Relaxed structures: I-43d Cu15Si4(100) on Fm-3m TaN(100)

1 cell of Cu15Si4(100) on 9 of TaN(100), with [001] along [011]; the film is strained by −2.9% and −2.9% in the plane and +3.5% along its normal. The learned potential PET-MAD placed the film on the substrate, for up to three pairs of terminations. DFT then relaxed up to 6 Å on each side of the interface, with the rest of the substrate held and the rest of the film rigid, and the same atoms of each slab alone.

The interface (75 Cu, 54 N, 20 Si and 54 Ta atoms), relaxed in r2SCAN+rVV10:
203
Lattice="9.3095 0 0 0 9.3095 0 0 0 38.4" pbc="T T F"
N 2.826 3.003 6.739
N 5.929 3.003 6.739
N 9.032 3.003 6.739
N 2.826 6.106 6.739
N 5.929 6.106 6.739
N 9.032 6.106 6.739
N 2.826 9.209 6.739
N 5.929 9.209 6.739
N 9.032 9.209 6.739
Ta 1.272 1.448 7.1
Ta 4.376 1.448 7.1
Ta 7.479 1.448 7.1
Ta 1.272 4.551 7.1
Ta 4.376 4.551 7.1
Ta 7.479 4.551 7.1
Ta 1.272 7.654 7.1
Ta 4.376 7.654 7.1
Ta 7.479 7.654 7.1
Ta 2.865 3.025 9.025
Ta 5.969 3.025 9.025
Ta 9.072 3.025 9.025
Ta 2.865 6.128 9.025
Ta 5.969 6.128 9.025
Ta 9.072 6.128 9.025
Ta 2.865 9.231 9.025
Ta 5.969 9.231 9.025
Ta 9.072 9.231 9.025
N 1.314 1.476 9.276
N 4.418 1.476 9.276
N 7.521 1.476 9.276
N 1.314 4.58 9.276
N 4.418 4.58 9.276
N 7.521 4.58 9.276
N 1.314 7.683 9.276
N 4.418 7.683 9.276
N 7.521 7.683 9.276
N 2.802 3.011 11.28
N 5.905 3.011 11.28
N 9.009 3.011 11.28
N 2.802 6.114 11.28
N 5.905 6.114 11.28
N 9.009 6.114 11.28
N 2.802 9.217 11.28
N 5.905 9.217 11.28
N 9.009 9.217 11.28
Ta 1.259 1.462 11.491
Ta 4.362 1.462 11.491
Ta 7.465 1.462 11.491
Ta 1.259 4.565 11.491
Ta 4.362 4.565 11.491
Ta 7.465 4.565 11.491
Ta 1.259 7.668 11.491
Ta 4.362 7.668 11.491
Ta 7.465 7.668 11.491
Ta 6.03 0.055 13.518
Ta 2.968 3.075 13.477
Ta 9.054 3.255 13.515
Ta 8.993 5.978 13.492
Ta 3.087 6.129 13.492
Ta 5.883 6.226 13.493
N 1.315 7.443 13.54
Ta 9.211 9.205 13.531
N 7.751 1.505 13.621
N 1.272 1.675 13.586
Ta 5.978 2.868 13.566
N 1.48 4.649 13.61
Ta 2.712 9.23 13.588
N 4.293 1.381 13.662
N 4.564 4.5 13.73
N 7.289 4.56 13.692
N 7.553 7.733 13.677
N 4.426 7.904 13.684
N 2.776 6.116 15.644
N 9.157 6.27 15.63
Ta 1.382 7.826 15.634
Ta 1.363 1.412 15.696
Ta 7.42 1.519 15.734
Ta 1.156 4.613 15.739
N 6.008 9.204 15.733
Ta 4.534 1.506 15.81
N 9.063 2.975 15.814
N 2.892 3.051 15.789
N 5.99 3.103 15.799
N 6.01 6.144 15.781
N 9.038 9.276 15.822
Ta 7.597 4.647 15.9
Ta 4.418 4.659 15.916
Ta 4.394 7.638 15.878
Ta 7.549 7.62 15.887
N 2.973 9.288 15.925
N 1.402 4.552 17.745
N 1.269 7.695 17.681
N 1.337 1.48 17.792
Ta 9.054 6.016 17.839
Ta 2.949 6.234 17.832
N 4.587 1.453 17.912
N 7.475 1.514 17.912
N 7.465 7.808 17.932
N 4.529 4.429 18.035
N 7.467 4.468 18.008
Ta 5.901 6.138 18.036
N 4.545 7.828 18.011
Ta 9.082 0.018 18.247
Ta 2.928 2.918 18.165
Ta 2.828 9.096 18.338
Ta 9.172 3.095 18.406
Ta 6.057 3.012 18.704
Ta 6.017 9.244 18.711
Cu 3.79 4.993 19.918
Cu 8.52 7.265 20.047
Cu 0.383 5.16 20.3
Cu 2.455 7.028 20.314
Si 1.795 3.285 20.418
Si 1.01 8.866 20.435
Cu 2.794 1.137 20.584
Cu 0.09 1.709 20.668
Cu 7.679 3.387 20.798
Cu 5.99 1.537 20.899
Cu 4.543 8.793 20.88
Cu 6.31 7.242 21.02
Cu 7.78 9.278 20.974
Cu 4.139 3.024 21.164
Cu 5.817 4.779 21.237
Si 7.954 5.68 21.802
Si 4.191 6.489 21.819
Cu 2.28 5.018 21.915
Cu 0.686 7.037 22.02
Cu 2.56 8.517 22.315
Cu 0.242 3.747 22.351
Cu 0.422 0.322 22.678
Si 4.127 1.026 22.714
Si 7.939 1.861 22.692
Cu 2.218 2.406 22.672
Cu 6.344 0.161 23.026
Cu 5.714 2.69 23.103
Cu 7.981 7.682 23.213
Cu 4.146 4.575 23.377
Cu 6.074 6.139 23.415
Cu 7.544 4.141 23.625
Cu 4.493 8.038 23.67
Cu 2.648 6.426 23.876
Cu 0.032 5.763 23.957
Si 1.809 4.151 24.307
Si 0.948 8.014 24.337
Cu 2.422 0.601 24.379
Cu 0.336 2.23 24.364
Cu 8.312 0.249 24.736
Cu 3.725 2.595 24.725
Cu 5.038 0.601 25.112
Cu 7.081 2.275 25.12
Si 6.486 7.997 25.138
Si 5.611 4.147 25.186
Cu 7.303 5.73 25.594
Cu 4.774 6.418 25.591
Cu 9.162 4.122 25.833
Cu 2.916 8.025 25.835
Cu 1.385 6.072 25.979
Cu 3.336 4.544 26.123
Cu 8.745 7.604 26.125
Cu 1.042 0.156 26.365
Cu 1.728 2.682 26.366
Si 3.318 0.999 26.749
Cu 6.859 0.402 26.833
Si 8.762 1.839 26.751
Cu 5.221 2.433 26.833
Cu 7.212 3.715 27.197
Cu 4.866 8.428 27.199
Cu 5.231 5.012 27.567
Si 8.758 5.647 27.63
Si 3.321 6.499 27.632
Cu 6.852 7.137 27.57
Cu 1.725 4.828 28.086
Cu 1.042 7.312 28.091
Cu 3.335 2.986 28.251
Cu 8.743 9.156 28.252
Cu 1.381 1.419 28.404
Cu 9.18 3.368 28.546
Cu 2.891 8.78 28.54
Cu 4.725 1.088 28.86
Cu 7.351 1.746 28.865
Cu 7.072 5.201 29.238
Cu 5.014 6.936 29.241
Si 5.622 3.325 29.26
Si 6.453 8.821 29.261
Cu 3.755 4.954 29.615
Cu 8.32 7.191 29.62
Si 1.842 3.336 30.11
Si 0.927 8.814 30.109
Cu 0.309 5.11 30.155
Cu 2.462 7.044 30.159
Cu 2.634 1.085 30.47
Cu 0.14 1.754 30.475
Cu 7.644 3.353 30.77
Cu 4.43 8.788 30.764
Cu 6.035 1.414 30.914
Cu 4.05 2.926 30.967
Cu 8.03 9.223 30.962
Cu 5.676 4.827 31.296
Cu 6.404 7.326 31.305
Cu 2.343 5.111 31.621
Cu 0.424 7.04 31.621
Si 7.888 5.572 31.66
Si 4.189 6.575 31.661

The strained slab of I-43d Cu15Si4(100) alone (75 Cu and 20 Si atoms), relaxed in r2SCAN+rVV10:
95
Lattice="9.3095 0 0 0 9.3095 0 0 0 25.6" pbc="T T F"
Cu 3.523 4.977 6.976
Cu 8.522 7.161 6.976
Si 1.958 3.264 7.196
Cu 0.466 5.056 7.206
Cu 2.276 7.085 7.206
Si 0.779 8.872 7.195
Cu 2.574 1.009 7.575
Cu 0.164 1.817 7.576
Cu 6.021 1.41 7.942
Cu 7.504 3.384 7.896
Cu 4.537 8.748 7.892
Cu 4.15 2.918 8.07
Cu 7.897 9.22 8.07
Cu 5.676 4.825 8.285
Cu 6.371 7.314 8.286
Si 7.956 5.613 8.703
Si 4.09 6.523 8.706
Cu 2.151 5.032 8.96
Cu 0.587 7.103 8.959
Cu 0.207 3.673 9.253
Cu 2.528 8.464 9.255
Cu 0.492 0.366 9.611
Si 4.109 0.993 9.614
Si 7.938 1.833 9.616
Cu 2.244 2.46 9.61
Cu 6.359 0.114 10.019
Cu 5.688 2.711 10.018
Cu 4.085 4.551 10.304
Cu 7.962 7.585 10.304
Cu 6.023 6.069 10.424
Cu 7.552 4.119 10.605
Cu 4.494 8.019 10.605
Cu 0.08 5.706 10.848
Cu 2.658 6.43 10.849
Cu 2.421 0.602 11.301
Cu 0.317 2.224 11.301
Si 1.795 4.129 11.273
Si 0.942 8.007 11.273
Cu 8.325 0.238 11.681
Cu 3.722 2.588 11.68
Cu 5.009 0.587 12.045
Cu 7.04 2.24 12.045
Si 5.598 4.147 12.118
Si 6.449 7.989 12.118
Cu 7.287 5.726 12.533
Cu 4.758 6.413 12.53
Cu 9.146 4.117 12.772
Cu 2.899 8.02 12.774
Cu 1.369 6.068 12.917
Cu 3.32 4.539 13.062
Cu 8.728 7.6 13.064
Cu 1.025 0.151 13.303
Cu 1.712 2.678 13.305
Si 3.302 0.994 13.687
Si 8.746 1.835 13.69
Cu 6.843 0.397 13.772
Cu 5.205 2.429 13.772
Cu 7.196 3.71 14.136
Cu 4.85 8.423 14.138
Cu 5.214 5.007 14.506
Cu 6.836 7.132 14.509
Si 8.741 5.643 14.569
Si 3.304 6.494 14.571
Cu 1.708 4.823 15.025
Cu 1.026 7.307 15.03
Cu 3.319 2.982 15.19
Cu 8.727 9.152 15.191
Cu 1.365 1.414 15.343
Cu 9.164 3.363 15.485
Cu 2.875 8.775 15.478
Cu 4.708 1.084 15.798
Cu 7.334 1.741 15.803
Si 5.606 3.321 16.199
Cu 7.055 5.196 16.177
Cu 4.997 6.932 16.18
Si 6.437 8.816 16.199
Cu 3.738 4.95 16.554
Cu 8.304 7.186 16.559
Si 1.825 3.332 17.048
Si 0.91 8.809 17.048
Cu 0.292 5.105 17.094
Cu 2.445 7.039 17.097
Cu 2.618 1.08 17.409
Cu 0.124 1.75 17.414
Cu 7.628 3.348 17.708
Cu 4.414 8.783 17.703
Cu 6.019 1.409 17.853
Cu 4.034 2.922 17.906
Cu 8.014 9.219 17.901
Cu 5.66 4.823 18.235
Cu 6.388 7.322 18.243
Cu 2.327 5.106 18.56
Si 7.872 5.567 18.599
Si 4.173 6.571 18.6
Cu 0.407 7.035 18.56

The interface (75 Cu, 54 N, 20 Si and 54 Ta atoms), relaxed in r2SCAN+rVV10:
203
Lattice="9.3095 0 0 0 9.3095 0 0 0 38.4" pbc="T T F"
N 2.826 3.003 6.702
N 5.929 3.003 6.702
N 9.032 3.003 6.702
N 2.826 6.106 6.702
N 5.929 6.106 6.702
N 9.032 6.106 6.702
N 2.826 9.209 6.702
N 5.929 9.209 6.702
N 9.032 9.209 6.702
Ta 1.272 1.448 7.064
Ta 4.376 1.448 7.064
Ta 7.479 1.448 7.064
Ta 1.272 4.551 7.064
Ta 4.376 4.551 7.064
Ta 7.479 4.551 7.064
Ta 1.272 7.654 7.064
Ta 4.376 7.654 7.064
Ta 7.479 7.654 7.064
Ta 2.865 3.025 8.989
Ta 5.969 3.025 8.989
Ta 9.072 3.025 8.989
Ta 2.865 6.128 8.989
Ta 5.969 6.128 8.989
Ta 9.072 6.128 8.989
Ta 2.865 9.231 8.989
Ta 5.969 9.231 8.989
Ta 9.072 9.231 8.989
N 1.314 1.476 9.24
N 4.418 1.476 9.24
N 7.521 1.476 9.24
N 1.314 4.58 9.24
N 4.418 4.58 9.24
N 7.521 4.58 9.24
N 1.314 7.683 9.24
N 4.418 7.683 9.24
N 7.521 7.683 9.24
N 2.802 3.011 11.244
N 5.905 3.011 11.244
N 9.009 3.011 11.244
N 2.802 6.114 11.244
N 5.905 6.114 11.244
N 9.009 6.114 11.244
N 2.802 9.217 11.244
N 5.905 9.217 11.244
N 9.009 9.217 11.244
Ta 1.259 1.462 11.455
Ta 4.362 1.462 11.455
Ta 7.465 1.462 11.455
Ta 1.259 4.565 11.455
Ta 4.362 4.565 11.455
Ta 7.465 4.565 11.455
Ta 1.259 7.668 11.455
Ta 4.362 7.668 11.455
Ta 7.465 7.668 11.455
Ta 5.997 6.35 13.421
Ta 2.89 6.368 13.431
Ta 9.059 0.003 13.501
N 4.415 1.251 13.523
N 1.313 1.651 13.544
Ta 3.045 3.028 13.507
Ta 5.806 3.009 13.521
Ta 9.086 3.271 13.461
N 1.552 4.615 13.542
N 4.436 4.789 13.534
Ta 9.071 6.017 13.534
Ta 2.729 9.179 13.484
Ta 6.155 9.231 13.471
N 7.555 1.689 13.552
N 7.299 4.584 13.556
N 1.151 7.648 13.727
N 4.475 7.859 13.731
N 7.662 7.66 13.796
Ta 4.448 1.635 15.621
Ta 4.407 4.546 15.649
Ta 1.195 4.61 15.648
N 2.963 0.002 15.686
Ta 1.316 1.437 15.666
Ta 7.499 1.504 15.681
N 9.067 3.03 15.676
N 6.033 3.105 15.741
Ta 7.583 4.629 15.682
N 2.845 6.132 15.664
N 5.969 6.134 15.723
N 2.807 3.077 15.753
N 9.09 6.225 15.844
N 5.945 9.298 15.786
N 9.043 9.262 15.788
Ta 1.355 7.748 15.965
Ta 4.418 7.712 15.953
Ta 7.503 7.71 16.023
N 4.445 1.56 17.692
N 1.201 1.659 17.697
N 4.527 4.517 17.693
N 1.29 4.599 17.707
N 7.528 1.619 17.782
N 7.531 4.543 17.787
Ta 2.696 0.025 17.875
Ta 3.028 6.16 17.878
Ta 6.011 6.195 17.971
Ta 9.01 6.239 18.049
Ta 6.039 9.215 18.01
Ta 9.036 9.291 18.008
Ta 2.875 3.087 18.219
N 1.296 7.678 18.24
N 4.43 7.807 18.236
Ta 5.955 3.032 18.393
Ta 9.081 3.127 18.409
N 7.537 7.731 18.353
Cu 1.731 6.866 20.067
Cu 3.989 8.607 20.063
Si 2.501 1.26 20.199
Si 3.224 4.913 20.198
Cu 5.99 1.053 20.538
Cu 4.289 2.797 20.495
Cu 1.448 3.368 20.5
Cu 7.512 3.081 20.632
Cu 9.046 5.103 20.561
Cu 0.105 1.347 20.666
Cu 5.62 4.822 20.664
Cu 7.204 6.517 21.037
Cu 7.835 8.953 21.023
Cu 3.712 6.714 21.642
Cu 2.019 8.765 21.641
Si 0.107 7.313 21.657
Si 5.624 8.166 21.651
Cu 4.011 0.813 22.09
Cu 1.721 5.353 22.095
Cu 1.891 1.967 22.477
Si 5.638 2.641 22.475
Si 0.092 3.521 22.478
Cu 3.838 4.196 22.474
Cu 7.849 1.79 22.76
Cu 7.189 4.376 22.756
Cu 5.574 6.18 23.111
Cu 0.156 9.297 23.109
Cu 7.518 7.742 23.222
Cu 5.982 0.387 23.439
Cu 9.052 5.782 23.437
Cu 1.59 7.41 23.678
Cu 4.141 8.065 23.68
Si 2.445 0.362 24.106
Cu 3.9 2.285 24.14
Cu 1.83 3.879 24.141
Si 3.284 5.802 24.104
Cu 0.477 1.922 24.539
Cu 5.251 4.244 24.538
Si 7.952 0.358 24.944
Cu 6.509 2.233 24.893
Cu 8.528 3.933 24.892
Si 7.085 5.809 24.947
Cu 8.78 7.404 25.341
Cu 6.256 8.073 25.341
Cu 4.393 0.38 25.616
Cu 1.33 5.786 25.613
Cu 2.863 7.737 25.759
Cu 4.814 6.208 25.903
Cu 0.913 9.269 25.906
Cu 2.519 1.821 26.145
Cu 3.205 4.347 26.146
Si 4.793 2.658 26.536
Si 0.933 3.51 26.537
Cu 8.341 2.056 26.611
Cu 6.701 4.105 26.612
Cu 6.342 0.772 26.983
Cu 8.695 5.395 26.985
Cu 6.707 6.688 27.357
Si 0.926 7.312 27.394
Si 4.799 8.164 27.392
Cu 8.328 8.788 27.36
Cu 3.24 6.449 27.82
Cu 2.487 9.024 27.822
Cu 0.915 1.56 28.06
Cu 4.814 4.607 28.055
Cu 2.864 3.084 28.235
Cu 4.37 1.14 28.343
Cu 1.354 5.025 28.345
Cu 6.222 2.735 28.621
Cu 8.809 3.429 28.621
Si 7.94 1.172 29.03
Si 7.093 4.993 29.03
Cu 8.56 6.869 29.046
Cu 6.472 8.608 29.044
Cu 5.258 6.567 29.408
Cu 0.47 8.907 29.409
Cu 1.834 6.969 29.697
Cu 3.894 8.505 29.696
Si 2.399 1.144 29.932
Si 3.328 5.024 29.932
Cu 4.117 2.724 30.331
Cu 1.615 3.442 30.335
Cu 6.026 1.208 30.595
Cu 9.012 4.957 30.592
Cu 7.518 3.084 30.7
Cu 0.178 1.601 30.772
Cu 5.549 4.567 30.777
Cu 7.111 6.528 31.084
Cu 7.928 8.947 31.084
Si 0.062 7.158 31.437
Si 5.666 8.318 31.439
Cu 3.868 6.82 31.463
Cu 1.859 8.656 31.462
Cu 3.948 0.596 31.668
Cu 1.777 5.571 31.672

The strained slab of I-43d Cu15Si4(100) alone (75 Cu and 20 Si atoms), relaxed in r2SCAN+rVV10:
95
Lattice="9.3095 0 0 0 9.3095 0 0 0 25.6" pbc="T T F"
Si 2.267 1.313 6.935
Si 3.378 4.942 6.936
Cu 1.737 6.595 7
Cu 3.907 8.967 6.999
Cu 4.069 2.723 7.356
Cu 1.576 3.532 7.356
Cu 5.975 1.145 7.71
Cu 7.476 3.127 7.736
Cu 8.978 5.108 7.709
Cu 0.096 1.536 7.857
Cu 5.547 4.72 7.86
Cu 7.134 6.535 8.135
Cu 7.82 9.027 8.133
Cu 3.779 6.769 8.365
Cu 1.864 8.795 8.363
Si 0.062 7.322 8.524
Si 5.582 8.241 8.524
Cu 3.906 0.835 9.088
Cu 1.737 5.419 9.088
Cu 1.951 2.114 9.389
Si 5.574 2.71 9.41
Si 0.07 3.544 9.41
Cu 3.692 4.139 9.391
Cu 7.794 1.788 9.758
Cu 7.159 4.465 9.76
Cu 0.158 0.012 10.041
Cu 5.486 6.243 10.043
Cu 7.477 7.782 10.239
Cu 5.899 0.411 10.417
Cu 9.054 5.843 10.417
Cu 1.581 7.473 10.556
Cu 4.062 8.091 10.557
Si 2.4 0.415 11.031
Si 3.242 5.84 11.03
Cu 3.876 2.33 11.1
Cu 1.768 3.923 11.1
Cu 0.448 1.954 11.45
Cu 5.196 4.3 11.452
Cu 6.471 2.292 11.823
Cu 8.484 3.963 11.824
Si 7.909 0.392 11.88
Si 7.045 5.862 11.881
Cu 8.743 7.444 12.313
Cu 6.209 8.121 12.311
Cu 4.352 0.424 12.545
Cu 1.289 5.831 12.543
Cu 2.821 7.781 12.688
Cu 0.871 0.004 12.835
Cu 4.772 6.253 12.832
Cu 2.478 1.865 13.074
Cu 3.164 4.391 13.076
Cu 8.3 2.1 13.54
Si 4.751 2.702 13.465
Si 0.892 3.554 13.467
Cu 6.659 4.149 13.541
Cu 6.3 0.816 13.912
Cu 8.653 5.439 13.914
Cu 6.666 6.732 14.286
Si 0.884 7.356 14.323
Si 4.758 8.208 14.321
Cu 8.286 8.833 14.29
Cu 3.198 6.493 14.75
Cu 2.445 9.068 14.751
Cu 0.873 1.604 14.989
Cu 4.773 4.651 14.984
Cu 2.822 3.128 15.164
Cu 4.329 1.184 15.272
Cu 1.313 5.07 15.274
Cu 6.18 2.78 15.551
Cu 8.768 3.473 15.55
Si 7.899 1.217 15.959
Si 7.051 5.038 15.96
Cu 8.519 6.914 15.975
Cu 6.43 8.653 15.973
Cu 5.216 6.611 16.337
Cu 0.428 8.951 16.338
Cu 1.792 7.014 16.626
Cu 3.853 8.55 16.626
Si 2.357 1.188 16.862
Si 3.286 5.068 16.861
Cu 4.075 2.768 17.26
Cu 1.573 3.486 17.264
Cu 5.985 1.252 17.524
Cu 8.971 5.002 17.521
Cu 7.476 3.128 17.629
Cu 0.136 1.646 17.701
Cu 5.507 4.611 17.707
Cu 7.069 6.573 18.013
Cu 7.886 8.991 18.013
Cu 3.826 6.864 18.392
Si 0.02 7.202 18.366
Si 5.624 8.362 18.368
Cu 1.817 8.7 18.392
Cu 3.906 0.641 18.597
Cu 1.736 5.615 18.601

The interface (75 Cu, 54 N, 20 Si and 54 Ta atoms), relaxed in r2SCAN+rVV10:
203
Lattice="9.3095 0 0 0 9.3095 0 0 0 38.4" pbc="T T F"
N 2.826 3.003 6.748
N 5.929 3.003 6.748
N 9.032 3.003 6.748
N 2.826 6.106 6.748
N 5.929 6.106 6.748
N 9.032 6.106 6.748
N 2.826 9.209 6.748
N 5.929 9.209 6.748
N 9.032 9.209 6.748
Ta 1.272 1.448 7.11
Ta 4.376 1.448 7.11
Ta 7.479 1.448 7.11
Ta 1.272 4.551 7.11
Ta 4.376 4.551 7.11
Ta 7.479 4.551 7.11
Ta 1.272 7.654 7.11
Ta 4.376 7.654 7.11
Ta 7.479 7.654 7.11
Ta 2.865 3.025 9.035
Ta 5.969 3.025 9.035
Ta 9.072 3.025 9.035
Ta 2.865 6.128 9.035
Ta 5.969 6.128 9.035
Ta 9.072 6.128 9.035
Ta 2.865 9.231 9.035
Ta 5.969 9.231 9.035
Ta 9.072 9.231 9.035
N 1.314 1.476 9.286
N 4.418 1.476 9.286
N 7.521 1.476 9.286
N 1.314 4.58 9.286
N 4.418 4.58 9.286
N 7.521 4.58 9.286
N 1.314 7.683 9.286
N 4.418 7.683 9.286
N 7.521 7.683 9.286
N 2.802 3.011 11.29
N 5.905 3.011 11.29
N 9.009 3.011 11.29
N 2.802 6.114 11.29
N 5.905 6.114 11.29
N 9.009 6.114 11.29
N 2.802 9.217 11.29
N 5.905 9.217 11.29
N 9.009 9.217 11.29
Ta 1.259 1.462 11.501
Ta 4.362 1.462 11.501
Ta 7.465 1.462 11.501
Ta 1.259 4.565 11.501
Ta 4.362 4.565 11.501
Ta 7.465 4.565 11.501
Ta 1.259 7.668 11.501
Ta 4.362 7.668 11.501
Ta 7.465 7.668 11.501
Ta 9.3 0.188 13.447
Ta 3.09 0.19 13.491
Ta 6.148 0.196 13.474
Ta 3.114 3.268 13.483
Ta 6.154 3.299 13.483
Ta 9.279 3.283 13.47
Ta 3.105 6.376 13.473
Ta 6.146 6.403 13.482
Ta 9.286 6.392 13.451
N 1.545 1.736 13.74
N 7.705 1.731 13.733
N 1.54 4.819 13.727
N 7.702 4.845 13.72
N 1.547 7.925 13.742
N 7.707 7.948 13.714
N 4.62 4.832 13.835
N 4.613 7.936 13.819
N 4.621 1.726 13.857
N 9.293 0.108 15.627
N 9.186 3.182 15.658
N 9.12 6.321 15.664
N 6.124 0.119 15.804
N 2.989 3.239 15.819
N 6.185 3.235 15.811
N 3.001 6.347 15.833
N 6.173 6.352 15.842
N 2.986 0.141 15.878
Ta 7.712 1.566 15.947
Ta 7.727 4.71 15.906
Ta 1.37 4.782 15.934
Ta 1.372 7.817 15.945
Ta 7.738 7.959 15.919
Ta 1.387 1.692 15.953
Ta 4.609 1.726 16.11
Ta 4.547 4.76 16.079
Ta 4.58 7.92 16.069
Ta 9.22 0.259 17.934
Ta 0.089 6.32 17.881
Ta 9.271 3.264 17.965
N 7.644 4.844 18.005
Ta 3.17 6.372 18.021
Ta 5.986 6.362 18.014
N 7.675 7.881 17.98
Ta 3.193 0.172 18.099
Ta 6.049 0.188 18.131
N 1.581 1.712 18.088
N 7.63 1.768 18.087
Ta 6.048 3.215 18.131
Ta 3.091 3.327 18.135
N 1.609 4.839 18.056
N 1.552 7.958 18.072
N 4.617 4.806 18.414
N 4.601 7.925 18.382
N 4.557 1.753 18.491
Cu 8.108 5.134 20.011
Cu 7.401 7.562 19.951
Cu 1.415 7.859 20.075
Cu 1.545 1.419 20.356
Si 0.626 3.655 20.431
Si 8.884 0.068 20.521
Cu 8.037 2.31 20.546
Cu 4.718 1.922 20.576
Cu 6.579 0.357 21.017
Cu 2.823 3.458 21.034
Cu 6.184 3.83 20.961
Cu 3.383 9.23 20.994
Cu 5.169 7.69 21.108
Cu 4.358 5.321 21.174
Cu 1.056 5.665 21.372
Si 6.724 6.066 21.738
Si 2.886 7.025 21.747
Cu 8.76 7.473 21.909
Cu 8.365 4.252 22.279
Cu 1.263 9.011 22.271
Cu 0.944 2.799 22.62
Cu 8.48 0.857 22.66
Si 2.865 1.495 22.681
Si 6.649 2.277 22.662
Cu 5.041 0.591 22.914
Cu 4.454 3.205 22.85
Cu 2.741 4.987 23.163
Cu 6.715 8.091 23.189
Cu 4.774 6.526 23.351
Cu 6.32 4.559 23.593
Cu 3.191 8.47 23.625
Cu 1.305 6.833 23.705
Cu 8.095 6.209 23.863
Cu 1.146 1.075 24.349
Cu 8.337 2.703 24.297
Si 0.519 4.589 24.25
Si 8.989 8.46 24.262
Cu 2.492 3.065 24.624
Cu 7.014 0.696 24.653
Cu 3.757 1.037 25.04
Cu 5.722 2.704 25.024
Si 4.305 4.606 25.056
Si 5.189 8.431 25.075
Cu 5.996 6.176 25.504
Cu 3.478 6.851 25.47
Cu 7.867 4.565 25.752
Cu 1.621 8.468 25.754
Cu 0.09 6.515 25.898
Cu 2.041 4.987 26.042
Cu 7.449 8.047 26.044
Cu 9.056 0.6 26.284
Cu 0.433 3.126 26.285
Cu 5.585 0.829 26.744
Si 2.027 1.423 26.701
Si 7.475 2.28 26.654
Cu 3.947 2.867 26.754
Cu 5.932 4.19 27.144
Cu 3.576 8.89 27.113
Cu 3.938 5.472 27.488
Si 2.039 6.942 27.519
Cu 5.561 7.577 27.506
Si 7.49 6.096 27.56
Cu 9.083 7.873 27.883
Cu 0.454 5.307 28.046
Cu 7.461 0.333 28.199
Cu 2.06 3.445 28.154
Cu 0.19 1.803 28.359
Cu 7.966 3.78 28.414
Cu 1.694 9.169 28.609
Cu 6.074 2.221 28.733
Cu 3.449 1.554 28.813
Si 4.364 3.787 29.163
Cu 5.745 5.719 29.186
Cu 3.646 7.454 29.166
Si 5.189 9.273 29.16
Cu 7.156 7.603 29.492
Cu 2.548 5.352 29.584
Cu 0.967 7.161 29.823
Si 0.605 3.744 30.046
Cu 8.316 5.44 30.144
Si 8.968 9.227 30.065
Cu 8.142 2.194 30.365
Cu 1.337 1.489 30.531
Cu 6.387 3.835 30.643
Cu 3.341 0.049 30.809
Cu 4.892 1.932 30.833
Cu 6.758 0.304 30.881
Cu 2.822 3.289 30.882
Cu 5.182 7.693 31.118
Cu 4.391 5.243 31.274
Si 2.92 7.054 31.506
Cu 1.092 5.538 31.582
Si 6.61 5.957 31.65
Cu 8.389 7.446 31.596
Cu 1.232 8.62 31.748

The strained slab of I-43d Cu15Si4(100) alone (75 Cu and 20 Si atoms), relaxed in r2SCAN+rVV10:
95
Lattice="9.3095 0 0 0 9.3095 0 0 0 25.6" pbc="T T F"
Cu 6.984 7.508 6.925
Si 0.337 3.581 6.988
Cu 8.097 5.297 7.083
Cu 0.728 7.429 7.096
Si 8.505 9.224 7.131
Cu 1.005 1.364 7.424
Cu 7.88 2.185 7.541
Cu 4.361 1.855 7.838
Cu 5.968 3.737 7.81
Cu 2.973 9.104 7.798
Cu 6.24 0.297 7.901
Cu 2.451 3.35 8.002
Cu 4.775 7.622 8.116
Cu 4.074 5.118 8.285
Cu 0.842 5.287 8.502
Si 6.336 5.949 8.6
Si 2.534 6.881 8.615
Cu 8.421 7.228 8.852
Cu 0.91 8.825 9.108
Cu 7.997 4.141 9.215
Cu 8.157 0.661 9.493
Si 2.486 1.339 9.51
Si 6.317 2.169 9.522
Cu 0.579 2.745 9.498
Cu 4.708 0.433 9.863
Cu 4.055 3.059 9.924
Cu 6.415 8.002 10.037
Cu 2.479 4.929 10.254
Cu 4.469 6.472 10.323
Cu 5.94 4.443 10.492
Cu 2.828 8.343 10.523
Cu 0.959 6.728 10.63
Cu 7.682 6.09 10.826
Si 0.169 4.47 11.144
Cu 0.795 0.924 11.193
Cu 8.006 2.544 11.188
Si 8.632 8.333 11.154
Cu 6.689 0.563 11.551
Cu 2.091 2.913 11.566
Cu 3.393 0.905 11.935
Cu 5.424 2.571 11.941
Si 3.987 4.46 12.021
Si 4.855 8.308 11.974
Cu 3.134 6.727 12.391
Cu 5.653 6.041 12.45
Cu 7.527 4.432 12.655
Cu 1.281 8.335 12.657
Cu 9.059 6.383 12.801
Cu 1.701 4.854 12.945
Cu 7.11 7.915 12.947
Cu 8.716 0.467 13.187
Cu 0.093 2.993 13.188
Cu 5.245 0.697 13.648
Si 1.687 1.29 13.604
Si 7.135 2.147 13.558
Cu 3.607 2.735 13.657
Cu 5.592 4.057 14.048
Cu 3.236 8.758 14.017
Cu 3.598 5.339 14.391
Si 1.699 6.809 14.422
Cu 5.221 7.444 14.41
Si 7.15 5.963 14.464
Cu 8.743 7.74 14.786
Cu 0.114 5.174 14.95
Cu 7.121 0.201 15.103
Cu 1.72 3.312 15.057
Cu 9.16 1.67 15.263
Cu 7.626 3.647 15.318
Cu 1.354 9.036 15.513
Cu 5.734 2.088 15.636
Cu 3.109 1.421 15.717
Si 4.024 3.654 16.067
Cu 5.405 5.586 16.089
Cu 3.306 7.322 16.069
Si 4.849 9.14 16.064
Cu 6.816 7.47 16.395
Cu 2.208 5.219 16.488
Cu 0.627 7.028 16.726
Si 0.265 3.611 16.949
Cu 7.976 5.307 17.047
Si 8.628 9.094 16.968
Cu 7.802 2.061 17.269
Cu 0.997 1.356 17.434
Cu 6.047 3.702 17.546
Cu 4.553 1.8 17.736
Cu 3.001 9.225 17.713
Cu 6.418 0.171 17.785
Cu 2.483 3.156 17.786
Cu 4.842 7.56 18.021
Cu 4.051 5.11 18.178
Si 2.58 6.921 18.41
Cu 0.752 5.405 18.485
Cu 8.049 7.313 18.5
Si 6.27 5.824 18.553
Cu 0.892 8.487 18.652
